Relaxed crystal structures

B2O3 (Cmc21), relaxed in r2SCAN+U:
{"group": "Cmc2_1", "cell": {"a": 7.809, "b": 4.617, "c": 4.132}, "sites": [["B", "8b", 0.165, 0.1592, 0.4335], ["O", "4a", 0, 0.2454, 0.5011], ["O", "8b", 0.2909, 0.3696, 0.5829]]}

FeAl3O6 (R-3c), relaxed in r2SCAN+U:
{"group": "R-3c", "cell": {"a": 9.695, "c": 13.189}, "sites": [["Fe", "12c", 0, 0, 0.3559], ["Al", "36f", 0.5001, -0.0007, 0.3517], ["O", "18e", 0.8398, 0, 0.25], ["O", "18e", 0.346, 0, 0.25], ["O", "36f", 0.8538, 0.5056, 0.253]]}

FeAl3O6 (Cm), relaxed in r2SCAN+U:
{"group": "Cm", "cell": {"a": 12.026, "b": 2.966, "c": 5.696, "beta": 103.53}, "sites": [["Fe", "2a", 0.3413, 0, 0.6857], ["Al", "2a", 0.6547, 0, 0.3133], ["Al", "2a", 0.0912, 0, 0.7977], ["Al", "2a", 0.911, 0, 0.2107], ["O", "2a", 0.1546, 0, 0.1087], ["O", "2a", 0.8362, 0, 0.9052], ["O", "2a", 0.4928, 0, 0.2581], ["O", "2a", 0.51, 0, 0.7476], ["O", "2a", 0.8205, 0, 0.418], ["O", "2a", 0.1662, 0, 0.5593]]}
